Relaxed crystal structures

LiSn2As3 (Cc), relaxed in r2SCAN:
{"group": "Cc", "cell": {"a": 7.306, "b": 12.836, "c": 7.289, "beta": 108.94}, "sites": [["Li", "4a", 0, 0.0774, 0], ["Sn", "4a", 0.0067, 0.2517, 0.508], ["Sn", "4a", 0.03, 0.4162, 0.0097], ["As", "4a", 0.3713, 0.0786, 0.1257], ["As", "4a", 0.3921, 0.2551, 0.6226], ["As", "4a", 0.4011, 0.4154, 0.1401]]}
